Relaxed structures from a DFT study of these cases:
- a 2-atom Pt cluster on Cu(111)
- a single Pt adatom on Cu(111)
- a 3-atom Pt cluster on Cu(111)
- a 4-atom Pt cluster on Cu(111)
- a 5-atom Pt cluster on Cu(111)
- a 6-atom Pt cluster on Cu(111)

They can include metastable forms and reference structures, such as a clean host or a free molecule. Learned potentials proposed many of the starting structures, and made any amorphous part.

A slab (Cu64Pt), relaxed in r2SCAN+rVV10 with the first 32 atoms held:
65
Lattice="10.0709 0 0 5.0354 8.7217 0 0 0 24.7" pbc="T T F"
Cu 1.259 0.727 2
Cu 3.777 0.727 2
Cu 6.294 0.727 2
Cu 8.812 0.727 2
Cu 2.518 2.907 2
Cu 5.035 2.907 2
Cu 7.553 2.907 2
Cu 10.071 2.907 2
Cu 3.777 5.088 2
Cu 6.294 5.088 2
Cu 8.812 5.088 2
Cu 11.33 5.088 2
Cu 5.035 7.268 2
Cu 7.553 7.268 2
Cu 10.071 7.268 2
Cu 12.589 7.268 2
Cu 2.518 1.454 4.056
Cu 5.035 1.454 4.056
Cu 7.553 1.454 4.056
Cu 10.071 1.454 4.056
Cu 3.777 3.634 4.056
Cu 6.294 3.634 4.056
Cu 8.812 3.634 4.056
Cu 11.33 3.634 4.056
Cu 5.035 5.814 4.056
Cu 7.553 5.814 4.056
Cu 10.071 5.814 4.056
Cu 12.589 5.814 4.056
Cu 6.294 7.995 4.056
Cu 8.812 7.995 4.056
Cu 11.33 7.995 4.056
Cu 13.848 7.995 4.056
Cu 5.03 0.003 6.101
Cu 7.561 0.003 6.103
Cu 1.259 2.181 6.084
Cu 3.776 2.173 6.102
Cu 6.294 2.18 6.089
Cu 8.813 2.172 6.103
Cu 2.518 4.361 6.08
Cu 5.041 4.365 6.101
Cu 7.548 4.364 6.101
Cu 10.069 4.361 6.081
Cu 3.777 6.541 6.084
Cu 6.295 6.543 6.084
Cu 8.809 6.543 6.088
Cu 11.329 6.543 6.08
Cu 5.038 8.721 6.084
Cu 7.552 8.72 6.085
Cu 6.296 0.729 8.129
Cu 1.262 0.808 8.105
Cu 2.524 2.928 8.116
Cu 5.038 2.905 8.129
Cu 7.552 2.904 8.129
Cu 10.065 2.928 8.117
Cu 3.762 5.072 8.116
Cu 8.824 5.074 8.117
Cu 11.329 5.088 8.116
Cu 4.969 7.225 8.107
Cu 7.613 7.232 8.12
Cu 10.088 7.264 8.117
Cu 12.568 7.263 8.116
Cu 3.768 0.721 8.159
Cu 8.827 0.718 8.165
Cu 6.294 5.096 8.157
Pt 6.274 8.011 9.962

A slab (Cu64Pt), relaxed in r2SCAN+rVV10 with the first 32 atoms held:
65
Lattice="10.0709 0 0 5.0354 8.7217 0 0 0 24.7" pbc="T T F"
Cu 1.259 0.727 2
Cu 3.777 0.727 2
Cu 6.294 0.727 2
Cu 8.812 0.727 2
Cu 2.518 2.907 2
Cu 5.035 2.907 2
Cu 7.553 2.907 2
Cu 10.071 2.907 2
Cu 3.777 5.088 2
Cu 6.294 5.088 2
Cu 8.812 5.088 2
Cu 11.33 5.088 2
Cu 5.035 7.268 2
Cu 7.553 7.268 2
Cu 10.071 7.268 2
Cu 12.589 7.268 2
Cu 2.518 1.454 4.056
Cu 5.035 1.454 4.056
Cu 7.553 1.454 4.056
Cu 10.071 1.454 4.056
Cu 3.777 3.634 4.056
Cu 6.294 3.634 4.056
Cu 8.812 3.634 4.056
Cu 11.33 3.634 4.056
Cu 5.035 5.814 4.056
Cu 7.553 5.814 4.056
Cu 10.071 5.814 4.056
Cu 12.589 5.814 4.056
Cu 6.294 7.995 4.056
Cu 8.812 7.995 4.056
Cu 11.33 7.995 4.056
Cu 13.848 7.995 4.056
Cu 7.566 0.015 6.079
Cu 1.27 2.189 6.095
Cu 3.792 2.189 6.096
Cu 6.31 2.198 6.085
Cu 8.823 2.198 6.085
Cu 7.566 4.337 6.125
Cu 2.531 4.377 6.091
Cu 5.04 4.373 6.097
Cu 10.093 4.373 6.096
Cu 6.306 6.532 6.088
Cu 8.826 6.532 6.088
Cu 11.361 6.572 6.124
Cu 13.844 6.572 6.123
Cu 5.068 8.72 6.058
Cu 7.566 8.715 6.076
Cu 10.063 8.719 6.058
Cu 6.156 0.723 8.034
Cu 8.976 0.723 8.036
Cu 1.317 0.731 8.11
Cu 3.744 0.731 8.11
Cu 2.53 2.937 8.127
Cu 5.029 2.933 8.133
Cu 10.103 2.933 8.133
Cu 3.779 5.127 8.133
Cu 6.312 5.071 8.13
Cu 8.82 5.072 8.13
Cu 11.353 5.127 8.134
Cu 5.079 7.257 8.126
Cu 7.566 7.254 8.119
Cu 10.053 7.257 8.126
Cu 7.566 2.845 8.252
Cu 12.601 7.385 8.276
Pt 7.564 0.872 9.926

A slab (Cu64Pt), relaxed in RPBE with the first 32 atoms held:
65
Lattice="10.3891 0 0 5.1946 8.9972 0 0 0 25.4805" pbc="T T F"
Cu 1.299 0.75 2.063
Cu 3.896 0.75 2.063
Cu 6.493 0.75 2.063
Cu 9.091 0.75 2.063
Cu 2.598 2.999 2.063
Cu 5.194 2.999 2.063
Cu 7.792 2.999 2.063
Cu 10.389 2.999 2.063
Cu 3.896 5.249 2.063
Cu 6.493 5.249 2.063
Cu 9.091 5.249 2.063
Cu 11.688 5.249 2.063
Cu 5.194 7.498 2.063
Cu 7.792 7.498 2.063
Cu 10.389 7.498 2.063
Cu 12.987 7.498 2.063
Cu 2.598 1.5 4.184
Cu 5.194 1.5 4.184
Cu 7.792 1.5 4.184
Cu 10.389 1.5 4.184
Cu 3.896 3.749 4.184
Cu 6.493 3.749 4.184
Cu 9.091 3.749 4.184
Cu 11.688 3.749 4.184
Cu 5.194 5.998 4.184
Cu 7.792 5.998 4.184
Cu 10.389 5.998 4.184
Cu 12.987 5.998 4.184
Cu 6.493 8.248 4.184
Cu 9.091 8.248 4.184
Cu 11.688 8.248 4.184
Cu 14.286 8.248 4.184
Cu 5.188 0.003 6.287
Cu 7.8 0.003 6.288
Cu 1.299 2.246 6.274
Cu 3.895 2.242 6.287
Cu 6.493 2.249 6.274
Cu 9.092 2.241 6.288
Cu 2.597 4.499 6.265
Cu 5.2 4.503 6.287
Cu 7.786 4.502 6.286
Cu 10.388 4.499 6.265
Cu 3.9 6.75 6.274
Cu 11.687 6.749 6.265
Cu 6.494 6.751 6.273
Cu 9.085 6.751 6.277
Cu 5.198 8.996 6.272
Cu 7.789 8.995 6.273
Cu 3.889 0.746 8.405
Cu 9.103 0.743 8.41
Cu 1.301 0.831 8.366
Cu 6.495 0.752 8.376
Cu 2.604 3.021 8.361
Cu 5.198 2.997 8.375
Cu 7.791 2.996 8.376
Cu 10.383 3.021 8.362
Cu 3.881 5.232 8.361
Cu 9.104 5.234 8.362
Cu 11.687 5.249 8.362
Cu 6.493 5.255 8.403
Cu 5.127 7.455 8.368
Cu 7.854 7.461 8.378
Cu 10.408 7.493 8.362
Cu 12.965 7.492 8.362
Pt 6.477 8.26 10.252

A slab (Cu64Pt), relaxed in PBEsol with the first 32 atoms held:
65
Lattice="10.08 0 0 5.04 8.7295 0 0 0 24.7222" pbc="T T F"
Cu 1.26 0.728 2.002
Cu 3.78 0.728 2.002
Cu 6.3 0.728 2.002
Cu 8.82 0.728 2.002
Cu 2.52 2.91 2.002
Cu 5.04 2.91 2.002
Cu 7.56 2.91 2.002
Cu 10.08 2.91 2.002
Cu 3.78 5.093 2.002
Cu 6.3 5.093 2.002
Cu 8.82 5.093 2.002
Cu 11.34 5.093 2.002
Cu 5.04 7.275 2.002
Cu 7.56 7.275 2.002
Cu 10.08 7.275 2.002
Cu 12.6 7.275 2.002
Cu 2.52 1.455 4.06
Cu 5.04 1.455 4.06
Cu 7.56 1.455 4.06
Cu 10.08 1.455 4.06
Cu 3.78 3.637 4.06
Cu 6.3 3.637 4.06
Cu 8.82 3.637 4.06
Cu 11.34 3.637 4.06
Cu 5.04 5.819 4.06
Cu 7.56 5.819 4.06
Cu 10.08 5.819 4.06
Cu 12.6 5.819 4.06
Cu 6.3 8.002 4.06
Cu 8.82 8.002 4.06
Cu 11.34 8.002 4.06
Cu 13.861 8.002 4.06
Cu 5.034 0.003 6.106
Cu 7.568 0.003 6.107
Cu 1.26 2.183 6.089
Cu 3.779 2.175 6.106
Cu 6.3 2.182 6.094
Cu 8.821 2.174 6.107
Cu 2.52 4.365 6.085
Cu 5.046 4.369 6.106
Cu 7.554 4.368 6.106
Cu 10.079 4.365 6.085
Cu 3.78 6.547 6.089
Cu 6.301 6.549 6.09
Cu 8.817 6.549 6.093
Cu 11.339 6.548 6.085
Cu 5.042 8.728 6.09
Cu 7.559 8.728 6.09
Cu 6.302 0.729 8.134
Cu 1.263 0.809 8.112
Cu 2.526 2.931 8.121
Cu 5.043 2.908 8.133
Cu 7.559 2.907 8.133
Cu 10.074 2.93 8.122
Cu 3.766 5.076 8.121
Cu 8.832 5.079 8.122
Cu 11.339 5.093 8.121
Cu 4.973 7.232 8.113
Cu 7.621 7.239 8.125
Cu 10.098 7.27 8.122
Cu 12.58 7.269 8.122
Cu 3.771 0.722 8.165
Cu 8.835 0.719 8.171
Cu 6.3 5.101 8.163
Pt 6.281 8.016 9.964

A slab (Cu64Pt2), relaxed in r2SCAN+rVV10 with the first 32 atoms held:
66
Lattice="10.0709 0 0 5.0354 8.7217 0 0 0 24.7" pbc="T T F"
Cu 1.259 0.727 2
Cu 3.777 0.727 2
Cu 6.294 0.727 2
Cu 8.812 0.727 2
Cu 2.518 2.907 2
Cu 5.035 2.907 2
Cu 7.553 2.907 2
Cu 10.071 2.907 2
Cu 3.777 5.088 2
Cu 6.294 5.088 2
Cu 8.812 5.088 2
Cu 11.33 5.088 2
Cu 5.035 7.268 2
Cu 7.553 7.268 2
Cu 10.071 7.268 2
Cu 12.589 7.268 2
Cu 2.518 1.454 4.056
Cu 5.035 1.454 4.056
Cu 7.553 1.454 4.056
Cu 10.071 1.454 4.056
Cu 3.777 3.634 4.056
Cu 6.294 3.634 4.056
Cu 8.812 3.634 4.056
Cu 11.33 3.634 4.056
Cu 5.035 5.814 4.056
Cu 7.553 5.814 4.056
Cu 10.071 5.814 4.056
Cu 12.589 5.814 4.056
Cu 6.294 7.995 4.056
Cu 8.812 7.995 4.056
Cu 11.33 7.995 4.056
Cu 13.848 7.995 4.056
Cu 5.038 0.017 6.113
Cu 7.569 0.018 6.114
Cu 3.776 2.182 6.114
Cu 6.303 2.191 6.09
Cu 8.83 2.182 6.113
Cu 11.338 2.21 6.051
Cu 2.528 4.367 6.096
Cu 5.046 4.371 6.101
Cu 7.561 4.371 6.101
Cu 10.078 4.368 6.095
Cu 3.784 6.548 6.092
Cu 8.822 6.549 6.091
Cu 11.339 6.547 6.092
Cu 6.303 6.553 6.101
Cu 7.58 8.717 6.058
Cu 15.096 8.717 6.058
Cu 1.268 0.759 7.933
Cu 6.303 0.741 8.138
Cu 5.056 2.918 8.129
Cu 7.549 2.918 8.129
Cu 3.783 5.1 8.125
Cu 8.822 5.101 8.125
Cu 4.992 7.249 8.143
Cu 7.614 7.248 8.142
Cu 10.095 7.28 8.126
Cu 12.582 7.28 8.126
Cu 3.769 0.735 8.204
Cu 8.838 0.736 8.206
Cu 2.565 2.957 8.158
Cu 10.039 2.959 8.152
Cu 6.303 5.107 8.161
Cu 11.338 5.103 8.152
Pt 1.259 2.029 10.021
Pt 6.305 8.171 9.992

A slab (Cu64Pt2), relaxed in r2SCAN+rVV10 with the first 32 atoms held:
66
Lattice="10.0709 0 0 5.0354 8.7217 0 0 0 24.7" pbc="T T F"
Cu 1.259 0.727 2
Cu 3.777 0.727 2
Cu 6.294 0.727 2
Cu 8.812 0.727 2
Cu 2.518 2.907 2
Cu 5.035 2.907 2
Cu 7.553 2.907 2
Cu 10.071 2.907 2
Cu 3.777 5.088 2
Cu 6.294 5.088 2
Cu 8.812 5.088 2
Cu 11.33 5.088 2
Cu 5.035 7.268 2
Cu 7.553 7.268 2
Cu 10.071 7.268 2
Cu 12.589 7.268 2
Cu 2.518 1.454 4.056
Cu 5.035 1.454 4.056
Cu 7.553 1.454 4.056
Cu 10.071 1.454 4.056
Cu 3.777 3.634 4.056
Cu 6.294 3.634 4.056
Cu 8.812 3.634 4.056
Cu 11.33 3.634 4.056
Cu 5.035 5.814 4.056
Cu 7.553 5.814 4.056
Cu 10.071 5.814 4.056
Cu 12.589 5.814 4.056
Cu 6.294 7.995 4.056
Cu 8.812 7.995 4.056
Cu 11.33 7.995 4.056
Cu 13.848 7.995 4.056
Cu 0.006 0.004 6.096
Cu 2.526 0.009 6.102
Cu 5.037 0.009 6.103
Cu 7.564 0 6.084
Cu 3.758 2.172 6.059
Cu 6.311 2.176 6.061
Cu 8.8 2.195 6.123
Cu 11.332 2.194 6.11
Cu 2.534 4.364 6.117
Cu 5.041 4.39 6.053
Cu 7.551 4.354 6.115
Cu 10.075 4.368 6.091
Cu 3.784 6.544 6.102
Cu 6.306 6.55 6.095
Cu 8.819 6.547 6.104
Cu 11.334 6.55 6.102
Cu 5.01 2.943 7.935
Cu 1.257 0.74 8.128
Cu 6.369 0.691 8.113
Cu 8.839 0.735 8.13
Cu 10.064 2.921 8.139
Cu 8.832 5.096 8.13
Cu 11.322 5.099 8.128
Cu 6.354 5.151 8.136
Cu 7.57 7.292 8.13
Cu 12.605 7.271 8.124
Cu 3.753 0.722 8.176
Cu 2.517 2.918 8.179
Cu 7.515 2.912 8.239
Cu 3.753 5.131 8.176
Cu 5.051 7.282 8.155
Cu 10.082 7.286 8.162
Pt 5.164 1.638 9.991
Pt 5.123 4.216 10.022

A slab (Cu64Pt2, net moment 1.2 μB), relaxed in r2SCAN+rVV10 with the first 32 atoms held:
66
Lattice="10.0709 0 0 5.0354 8.7217 0 0 0 24.7" pbc="T T F"
Cu 1.259 0.727 2
Cu 3.777 0.727 2
Cu 6.294 0.727 2
Cu 8.812 0.727 2
Cu 2.518 2.907 2
Cu 5.035 2.907 2
Cu 7.553 2.907 2
Cu 10.071 2.907 2
Cu 3.777 5.088 2
Cu 6.294 5.088 2
Cu 8.812 5.088 2
Cu 11.33 5.088 2
Cu 5.035 7.268 2
Cu 7.553 7.268 2
Cu 10.071 7.268 2
Cu 12.589 7.268 2
Cu 2.518 1.454 4.056
Cu 5.035 1.454 4.056
Cu 7.553 1.454 4.056
Cu 10.071 1.454 4.056
Cu 3.777 3.634 4.056
Cu 6.294 3.634 4.056
Cu 8.812 3.634 4.056
Cu 11.33 3.634 4.056
Cu 5.035 5.814 4.056
Cu 7.553 5.814 4.056
Cu 10.071 5.814 4.056
Cu 12.589 5.814 4.056
Cu 6.294 7.995 4.056
Cu 8.812 7.995 4.056
Cu 11.33 7.995 4.056
Cu 13.848 7.995 4.056
Cu 5.063 8.711 6.048
Cu 10.043 8.711 6.048
Cu 7.553 0.014 6.095
Cu 3.779 2.184 6.094
Cu 6.295 2.194 6.089
Cu 8.812 2.194 6.088
Cu 11.327 2.184 6.094
Cu 7.553 4.337 6.116
Cu 5.027 4.368 6.096
Cu 10.079 4.368 6.096
Cu 12.589 4.373 6.088
Cu 6.293 6.526 6.085
Cu 8.813 6.526 6.085
Cu 11.346 6.566 6.118
Cu 13.831 6.566 6.118
Cu 7.553 8.709 6.075
Cu 6.124 0.721 8.029
Cu 8.981 0.721 8.029
Cu 1.31 0.726 8.106
Cu 3.725 0.726 8.106
Cu 2.518 2.934 8.121
Cu 5.012 2.931 8.133
Cu 10.094 2.931 8.133
Cu 3.766 5.122 8.127
Cu 6.299 5.067 8.124
Cu 8.807 5.067 8.124
Cu 11.34 5.122 8.127
Cu 7.553 7.247 8.113
Cu 5.067 7.252 8.12
Cu 10.039 7.252 8.12
Cu 7.553 2.836 8.235
Cu 12.588 7.376 8.266
Pt 7.553 0.857 9.903
Pt 7.566 0.806 12.255

A slab (Cu64Pt2, net moment 1.5 μB), relaxed in r2SCAN+rVV10 with the first 32 atoms held:
66
Lattice="10.0709 0 0 5.0354 8.7217 0 0 0 24.7" pbc="T T F"
Cu 1.259 0.727 2
Cu 3.777 0.727 2
Cu 6.294 0.727 2
Cu 8.812 0.727 2
Cu 2.518 2.907 2
Cu 5.035 2.907 2
Cu 7.553 2.907 2
Cu 10.071 2.907 2
Cu 3.777 5.088 2
Cu 6.294 5.088 2
Cu 8.812 5.088 2
Cu 11.33 5.088 2
Cu 5.035 7.268 2
Cu 7.553 7.268 2
Cu 10.071 7.268 2
Cu 12.589 7.268 2
Cu 2.518 1.454 4.056
Cu 5.035 1.454 4.056
Cu 7.553 1.454 4.056
Cu 10.071 1.454 4.056
Cu 3.777 3.634 4.056
Cu 6.294 3.634 4.056
Cu 8.812 3.634 4.056
Cu 11.33 3.634 4.056
Cu 5.035 5.814 4.056
Cu 7.553 5.814 4.056
Cu 10.071 5.814 4.056
Cu 12.589 5.814 4.056
Cu 6.294 7.995 4.056
Cu 8.812 7.995 4.056
Cu 11.33 7.995 4.056
Cu 13.848 7.995 4.056
Cu 7.557 0.003 6.1
Cu 10.063 0.003 6.1
Cu 1.264 2.175 6.075
Cu 3.774 2.18 6.079
Cu 6.285 2.175 6.074
Cu 8.81 2.181 6.091
Cu 5.04 4.363 6.1
Cu 7.552 4.359 6.091
Cu 10.068 4.359 6.091
Cu 12.58 4.363 6.1
Cu 6.293 6.533 6.1
Cu 8.81 6.548 6.075
Cu 11.327 6.533 6.1
Cu 13.845 6.54 6.087
Cu 7.55 8.72 6.078
Cu 10.07 8.72 6.078
Cu 1.272 0.71 8.112
Cu 3.775 0.726 8.11
Cu 6.277 0.71 8.112
Cu 2.537 2.901 8.112
Cu 5.012 2.901 8.112
Cu 7.479 2.865 8.098
Cu 10.14 2.866 8.098
Cu 3.775 5.09 8.123
Cu 8.81 5.167 8.099
Cu 5.03 7.266 8.123
Cu 7.545 7.288 8.111
Cu 10.075 7.288 8.111
Cu 12.59 7.266 8.123
Cu 8.81 0.738 8.163
Cu 6.302 5.081 8.162
Cu 11.319 5.081 8.162
Pt 8.81 3.63 9.951
Pt 8.854 3.657 12.305

A slab (Cu64Pt2), relaxed in RPBE with the first 32 atoms held:
66
Lattice="10.3891 0 0 5.1946 8.9972 0 0 0 25.4805" pbc="T T F"
Cu 1.299 0.75 2.063
Cu 3.896 0.75 2.063
Cu 6.493 0.75 2.063
Cu 9.091 0.75 2.063
Cu 2.598 2.999 2.063
Cu 5.194 2.999 2.063
Cu 7.792 2.999 2.063
Cu 10.389 2.999 2.063
Cu 3.896 5.249 2.063
Cu 6.493 5.249 2.063
Cu 9.091 5.249 2.063
Cu 11.688 5.249 2.063
Cu 5.194 7.498 2.063
Cu 7.792 7.498 2.063
Cu 10.389 7.498 2.063
Cu 12.987 7.498 2.063
Cu 2.598 1.5 4.184
Cu 5.194 1.5 4.184
Cu 7.792 1.5 4.184
Cu 10.389 1.5 4.184
Cu 3.896 3.749 4.184
Cu 6.493 3.749 4.184
Cu 9.091 3.749 4.184
Cu 11.688 3.749 4.184
Cu 5.194 5.998 4.184
Cu 7.792 5.998 4.184
Cu 10.389 5.998 4.184
Cu 12.987 5.998 4.184
Cu 6.493 8.248 4.184
Cu 9.091 8.248 4.184
Cu 11.688 8.248 4.184
Cu 14.286 8.248 4.184
Cu 11.69 2.275 6.239
Cu 7.812 8.99 6.245
Cu 15.569 8.989 6.245
Cu 5.19 0.014 6.298
Cu 7.803 0.015 6.299
Cu 3.886 2.248 6.303
Cu 9.105 2.248 6.302
Cu 6.496 2.256 6.274
Cu 2.602 4.5 6.284
Cu 5.199 4.505 6.286
Cu 7.793 4.506 6.286
Cu 10.39 4.501 6.283
Cu 11.691 6.75 6.276
Cu 3.9 6.754 6.28
Cu 6.496 6.758 6.29
Cu 9.091 6.754 6.28
Cu 1.302 0.778 8.177
Cu 6.497 0.761 8.383
Cu 2.638 3.046 8.418
Cu 5.211 3.007 8.373
Cu 7.781 3.008 8.373
Cu 10.353 3.047 8.414
Cu 3.897 5.257 8.368
Cu 6.496 5.263 8.406
Cu 9.095 5.258 8.367
Cu 11.691 5.262 8.397
Cu 5.147 7.474 8.404
Cu 7.845 7.475 8.404
Cu 10.408 7.506 8.369
Cu 12.974 7.506 8.37
Cu 3.885 0.754 8.45
Cu 9.108 0.755 8.453
Pt 1.296 2.073 10.309
Pt 6.495 8.444 10.279

A slab (Cu64Pt2), relaxed in PBEsol with the first 32 atoms held:
66
Lattice="10.08 0 0 5.04 8.7295 0 0 0 24.7222" pbc="T T F"
Cu 1.26 0.728 2.002
Cu 3.78 0.728 2.002
Cu 6.3 0.728 2.002
Cu 8.82 0.728 2.002
Cu 2.52 2.91 2.002
Cu 5.04 2.91 2.002
Cu 7.56 2.91 2.002
Cu 10.08 2.91 2.002
Cu 3.78 5.093 2.002
Cu 6.3 5.093 2.002
Cu 8.82 5.093 2.002
Cu 11.34 5.093 2.002
Cu 5.04 7.275 2.002
Cu 7.56 7.275 2.002
Cu 10.08 7.275 2.002
Cu 12.6 7.275 2.002
Cu 2.52 1.455 4.06
Cu 5.04 1.455 4.06
Cu 7.56 1.455 4.06
Cu 10.08 1.455 4.06
Cu 3.78 3.637 4.06
Cu 6.3 3.637 4.06
Cu 8.82 3.637 4.06
Cu 11.34 3.637 4.06
Cu 5.04 5.819 4.06
Cu 7.56 5.819 4.06
Cu 10.08 5.819 4.06
Cu 12.6 5.819 4.06
Cu 6.3 8.002 4.06
Cu 8.82 8.002 4.06
Cu 11.34 8.002 4.06
Cu 13.861 8.002 4.06
Cu 5.03 0.011 6.118
Cu 7.564 0.011 6.119
Cu 3.767 2.176 6.119
Cu 6.297 2.186 6.094
Cu 8.826 2.176 6.119
Cu 11.337 2.208 6.056
Cu 5.039 4.368 6.105
Cu 7.555 4.367 6.105
Cu 10.075 4.365 6.1
Cu 12.599 4.365 6.101
Cu 8.818 6.547 6.096
Cu 11.337 6.546 6.097
Cu 13.856 6.547 6.096
Cu 6.297 6.553 6.107
Cu 7.576 8.717 6.063
Cu 15.098 8.718 6.063
Cu 1.258 0.752 7.934
Cu 6.298 0.735 8.14
Cu 5.05 2.914 8.131
Cu 7.544 2.914 8.131
Cu 3.775 5.097 8.128
Cu 8.819 5.098 8.127
Cu 4.984 7.246 8.148
Cu 10.092 7.28 8.129
Cu 12.582 7.28 8.129
Cu 3.757 0.729 8.212
Cu 8.839 0.729 8.214
Cu 2.557 2.954 8.163
Cu 10.037 2.955 8.162
Cu 6.297 5.105 8.165
Cu 11.337 5.099 8.155
Cu 7.609 7.247 8.15
Pt 1.256 2.018 10.02
Pt 6.293 8.175 9.99

A slab (Cu64Pt2, net moment 0.9 μB), relaxed in RPBE with the first 32 atoms held:
66
Lattice="10.3891 0 0 5.1946 8.9972 0 0 0 25.4805" pbc="T T F"
Cu 1.299 0.75 2.063
Cu 3.896 0.75 2.063
Cu 6.493 0.75 2.063
Cu 9.091 0.75 2.063
Cu 2.598 2.999 2.063
Cu 5.194 2.999 2.063
Cu 7.792 2.999 2.063
Cu 10.389 2.999 2.063
Cu 3.896 5.249 2.063
Cu 6.493 5.249 2.063
Cu 9.091 5.249 2.063
Cu 11.688 5.249 2.063
Cu 5.194 7.498 2.063
Cu 7.792 7.498 2.063
Cu 10.389 7.498 2.063
Cu 12.987 7.498 2.063
Cu 2.598 1.5 4.184
Cu 5.194 1.5 4.184
Cu 7.792 1.5 4.184
Cu 10.389 1.5 4.184
Cu 3.896 3.749 4.184
Cu 6.493 3.749 4.184
Cu 9.091 3.749 4.184
Cu 11.688 3.749 4.184
Cu 5.194 5.998 4.184
Cu 7.792 5.998 4.184
Cu 10.389 5.998 4.184
Cu 12.987 5.998 4.184
Cu 6.493 8.248 4.184
Cu 9.091 8.248 4.184
Cu 11.688 8.248 4.184
Cu 14.286 8.248 4.184
Cu 7.798 0.005 6.285
Cu 10.382 0.005 6.285
Cu 1.302 2.247 6.265
Cu 3.895 2.25 6.262
Cu 6.489 2.247 6.264
Cu 9.09 2.253 6.281
Cu 5.202 4.502 6.285
Cu 7.794 4.496 6.281
Cu 10.386 4.497 6.281
Cu 12.978 4.502 6.285
Cu 3.895 6.748 6.271
Cu 6.494 6.739 6.285
Cu 11.686 6.739 6.285
Cu 9.09 6.752 6.265
Cu 7.79 8.996 6.262
Cu 10.389 8.996 6.262
Cu 1.314 0.733 8.355
Cu 3.895 0.749 8.354
Cu 6.477 0.733 8.355
Cu 9.09 0.761 8.409
Cu 2.619 2.993 8.355
Cu 5.172 2.993 8.355
Cu 7.722 2.959 8.363
Cu 10.457 2.96 8.362
Cu 6.502 5.243 8.408
Cu 11.679 5.243 8.408
Cu 3.896 5.252 8.368
Cu 9.09 5.326 8.363
Cu 5.191 7.496 8.368
Cu 7.785 7.519 8.355
Cu 10.395 7.519 8.355
Cu 12.989 7.496 8.368
Pt 9.091 3.747 10.248
Pt 9.116 3.761 12.647

A slab (Cu64Pt2, net moment 0.7 μB), relaxed in PBEsol with the first 32 atoms held:
66
Lattice="10.08 0 0 5.04 8.7295 0 0 0 24.7222" pbc="T T F"
Cu 1.26 0.728 2.002
Cu 3.78 0.728 2.002
Cu 6.3 0.728 2.002
Cu 8.82 0.728 2.002
Cu 2.52 2.91 2.002
Cu 5.04 2.91 2.002
Cu 7.56 2.91 2.002
Cu 10.08 2.91 2.002
Cu 3.78 5.093 2.002
Cu 6.3 5.093 2.002
Cu 8.82 5.093 2.002
Cu 11.34 5.093 2.002
Cu 5.04 7.275 2.002
Cu 7.56 7.275 2.002
Cu 10.08 7.275 2.002
Cu 12.6 7.275 2.002
Cu 2.52 1.455 4.06
Cu 5.04 1.455 4.06
Cu 7.56 1.455 4.06
Cu 10.08 1.455 4.06
Cu 3.78 3.637 4.06
Cu 6.3 3.637 4.06
Cu 8.82 3.637 4.06
Cu 11.34 3.637 4.06
Cu 5.04 5.819 4.06
Cu 7.56 5.819 4.06
Cu 10.08 5.819 4.06
Cu 12.6 5.819 4.06
Cu 6.3 8.002 4.06
Cu 8.82 8.002 4.06
Cu 11.34 8.002 4.06
Cu 13.861 8.002 4.06
Cu 7.566 0.005 6.104
Cu 10.073 0.005 6.105
Cu 1.265 2.179 6.081
Cu 3.78 2.183 6.083
Cu 6.293 2.179 6.081
Cu 8.819 2.185 6.1
Cu 5.047 4.368 6.105
Cu 7.562 4.363 6.1
Cu 10.077 4.363 6.099
Cu 12.592 4.368 6.105
Cu 3.78 6.547 6.09
Cu 6.3 6.539 6.104
Cu 11.339 6.539 6.104
Cu 8.819 6.553 6.081
Cu 7.558 8.728 6.082
Cu 10.081 8.729 6.082
Cu 1.275 0.712 8.116
Cu 3.779 0.727 8.113
Cu 6.284 0.711 8.115
Cu 2.541 2.905 8.115
Cu 5.018 2.904 8.116
Cu 7.489 2.869 8.113
Cu 10.15 2.87 8.113
Cu 3.78 5.096 8.126
Cu 8.82 5.172 8.114
Cu 5.037 7.273 8.126
Cu 7.553 7.295 8.115
Cu 10.086 7.295 8.115
Cu 12.603 7.273 8.126
Cu 8.819 0.741 8.17
Cu 6.311 5.085 8.169
Cu 11.329 5.086 8.169
Pt 8.821 3.636 9.959
Pt 8.846 3.651 12.302

A slab (Cu64Pt3), relaxed in r2SCAN+rVV10 with the first 32 atoms held:
67
Lattice="10.0709 0 0 5.0354 8.7217 0 0 0 24.7" pbc="T T F"
Cu 1.259 0.727 2
Cu 3.777 0.727 2
Cu 6.294 0.727 2
Cu 8.812 0.727 2
Cu 2.518 2.907 2
Cu 5.035 2.907 2
Cu 7.553 2.907 2
Cu 10.071 2.907 2
Cu 3.777 5.088 2
Cu 6.294 5.088 2
Cu 8.812 5.088 2
Cu 11.33 5.088 2
Cu 5.035 7.268 2
Cu 7.553 7.268 2
Cu 10.071 7.268 2
Cu 12.589 7.268 2
Cu 2.518 1.454 4.056
Cu 5.035 1.454 4.056
Cu 7.553 1.454 4.056
Cu 10.071 1.454 4.056
Cu 3.777 3.634 4.056
Cu 6.294 3.634 4.056
Cu 8.812 3.634 4.056
Cu 11.33 3.634 4.056
Cu 5.035 5.814 4.056
Cu 7.553 5.814 4.056
Cu 10.071 5.814 4.056
Cu 12.589 5.814 4.056
Cu 6.294 7.995 4.056
Cu 8.812 7.995 4.056
Cu 11.33 7.995 4.056
Cu 13.848 7.995 4.056
Cu 3.75 2.171 6.049
Cu 5.045 0.019 6.11
Cu 7.528 0.027 6.147
Cu 1.259 2.179 6.123
Cu 6.289 2.178 6.065
Cu 8.841 2.166 6.051
Cu 2.522 4.347 6.123
Cu 5.045 4.386 6.084
Cu 7.553 4.376 6.08
Cu 10.074 4.353 6.1
Cu 6.291 6.511 6.13
Cu 11.329 6.537 6.101
Cu 13.834 6.546 6.102
Cu 8.818 6.556 6.089
Cu 5.032 8.711 6.105
Cu 7.541 8.709 6.08
Cu 7.622 2.844 7.972
Cu 4.937 2.94 7.974
Cu 3.728 0.645 8.096
Cu 8.844 5.176 8.102
Cu 5.037 7.241 8.144
Cu 7.524 7.246 8.125
Cu 10.097 7.295 8.125
Cu 12.579 7.29 8.146
Cu 1.247 0.704 8.153
Cu 8.827 0.699 8.155
Cu 2.484 2.915 8.206
Cu 10.101 2.885 8.182
Cu 3.767 5.117 8.151
Cu 11.333 5.1 8.157
Cu 6.249 0.796 8.325
Cu 6.327 5.016 8.314
Pt 6.285 2.924 10.009
Pt 8.695 3.749 10.038
Pt 3.902 2.035 10.061
